Relaxed structures from a DFT study of gaseous MoF3Cl2; name: dichlorotrifluoromolybdenum

They can include metastable forms and fragments. An ion may have rearranged or come apart. Learned potentials proposed many of the starting structures.

The neutral form of MoF3Cl2 (2 Cl, 3 F and 1 Mo atoms, doublet), relaxed in ωB97X-D3(BJ):
6
pbc="F F F"
Mo -0.102 0.046 0.035
F -1.4 -0.114 -1.201
F -1.13 -1.039 1.161
F 0.126 1.168 1.421
Cl 1.451 -1.517 -0.086
Cl 1.055 1.456 -1.33

The cation of MoF3Cl2 (2 Cl, 3 F and 1 Mo atoms, charge +1, singlet), relaxed in ωB97X-D3(BJ):
6
pbc="F F F"
Mo -0.039 -0.005 0.024
F -0.96 -0.764 -1.325
F -1.533 -0.24 0.966
F 0.616 0.706 1.542
Cl 1.531 -1.458 -0.095
Cl 0.385 1.76 -1.112

The anion of MoF3Cl2 (2 Cl, 3 F and 1 Mo atoms, charge -1, triplet), relaxed in ωB97X-D3(BJ):
6
pbc="F F F"
Mo -0.073 0.005 0.037
F -1.44 -0.046 -1.222
F -1.21 -1.047 1.232
F -0.029 1.331 1.337
Cl 1.515 -1.635 0.045
Cl 1.237 1.391 -1.428
